Relaxed structures from a DFT study of SiSiSi adsorbed on Mo(110)

They can include metastable forms and reference structures, such as a clean host or a free molecule. Learned potentials proposed many of the starting structures, and made any amorphous part.

A slab (Mo64Si3), relaxed in rev-vdW-DF2 with the first 32 atoms held:
67
Lattice="10.9074 0 0 -3.6358 10.2836 0 0 0 22.5" pbc="T T F"
Mo 0 0 6
Mo 2.727 0 6
Mo 5.454 0 6
Mo 8.181 0 6
Mo -0.909 2.571 6
Mo 1.818 2.571 6
Mo 4.545 2.571 6
Mo 7.272 2.571 6
Mo -1.818 5.142 6
Mo 0.909 5.142 6
Mo 3.636 5.142 6
Mo 6.363 5.142 6
Mo -2.727 7.713 6
Mo 0 7.713 6
Mo 2.727 7.713 6
Mo 5.454 7.713 6
Mo 0.909 1.285 8.226
Mo 3.636 1.285 8.226
Mo 6.363 1.285 8.226
Mo 9.089 1.285 8.226
Mo 0 3.856 8.226
Mo 2.727 3.856 8.226
Mo 5.454 3.856 8.226
Mo 8.181 3.856 8.226
Mo -0.909 6.427 8.226
Mo 1.818 6.427 8.226
Mo 4.545 6.427 8.226
Mo 7.272 6.427 8.226
Mo -1.818 8.998 8.226
Mo 0.909 8.998 8.226
Mo 3.636 8.998 8.226
Mo 6.363 8.998 8.226
Mo 1.814 2.545 10.442
Mo 7.276 2.597 10.442
Mo 6.369 5.176 10.446
Mo -0.915 10.25 10.446
Mo 5.451 0.003 10.465
Mo 8.163 0.013 10.482
Mo 10.894 0 10.462
Mo -0.909 2.571 10.46
Mo 4.545 2.571 10.46
Mo -1.805 5.142 10.462
Mo 0.926 5.129 10.482
Mo 3.639 5.139 10.465
Mo -2.727 7.713 10.47
Mo 0.01 7.682 10.453
Mo 2.727 7.713 10.493
Mo 5.444 7.743 10.453
Mo 3.58 1.225 12.628
Mo 0.88 1.273 12.595
Mo 9.103 1.294 12.614
Mo -0.014 3.848 12.614
Mo 5.51 3.917 12.628
Mo 8.21 3.869 12.595
Mo -0.884 6.424 12.597
Mo 7.296 6.429 12.589
Mo 4.565 6.472 12.64
Mo -1.842 8.996 12.589
Mo 0.888 8.953 12.64
Mo 6.337 9.001 12.597
Mo 6.409 1.379 12.652
Mo 2.68 3.763 12.652
Mo 1.846 6.381 12.679
Mo 3.607 9.045 12.679
Si 5.309 0.107 14.501
Si 4.545 2.571 14.522
Si 3.781 5.035 14.501

A slab (Mo64Si3), relaxed in rev-vdW-DF2 with the first 32 atoms held:
67
Lattice="10.9074 0 0 -3.6358 10.2836 0 0 0 22.5" pbc="T T F"
Mo 0 0 6
Mo 2.727 0 6
Mo 5.454 0 6
Mo 8.181 0 6
Mo -0.909 2.571 6
Mo 1.818 2.571 6
Mo 4.545 2.571 6
Mo 7.272 2.571 6
Mo -1.818 5.142 6
Mo 0.909 5.142 6
Mo 3.636 5.142 6
Mo 6.363 5.142 6
Mo -2.727 7.713 6
Mo 0 7.713 6
Mo 2.727 7.713 6
Mo 5.454 7.713 6
Mo 0.909 1.285 8.226
Mo 3.636 1.285 8.226
Mo 6.363 1.285 8.226
Mo 9.089 1.285 8.226
Mo 0 3.856 8.226
Mo 2.727 3.856 8.226
Mo 5.454 3.856 8.226
Mo 8.181 3.856 8.226
Mo -0.909 6.427 8.226
Mo 1.818 6.427 8.226
Mo 4.545 6.427 8.226
Mo 7.272 6.427 8.226
Mo -1.818 8.998 8.226
Mo 0.909 8.998 8.226
Mo 3.636 8.998 8.226
Mo 6.363 8.998 8.226
Mo 1.809 2.557 10.437
Mo 3.646 5.155 10.437
Mo 5.46 7.741 10.441
Mo 7.247 10.269 10.441
Mo 5.449 0.008 10.473
Mo 8.161 0.014 10.476
Mo 4.542 2.573 10.468
Mo 7.262 2.573 10.473
Mo 9.993 2.569 10.468
Mo -1.804 5.129 10.467
Mo 0.914 5.138 10.482
Mo 6.378 5.16 10.45
Mo -2.709 7.7 10.477
Mo 0.017 7.704 10.467
Mo 2.727 7.718 10.468
Mo -0.921 10.263 10.45
Mo 0.878 1.218 12.596
Mo 3.62 1.242 12.64
Mo 9.048 1.301 12.612
Mo 8.207 3.846 12.609
Mo 2.696 3.878 12.591
Mo 5.489 3.886 12.64
Mo -0.856 6.39 12.618
Mo 7.295 6.427 12.6
Mo 4.598 6.479 12.596
Mo -1.81 8.976 12.6
Mo 0.928 8.976 12.609
Mo 3.607 9.032 12.612
Mo 6.364 8.997 12.574
Mo 6.348 1.296 12.684
Mo -0.004 3.847 12.685
Mo 1.825 6.434 12.685
Si 1.897 2.374 14.507
Si 3.848 5.133 14.507
Si 4.293 2.748 14.628
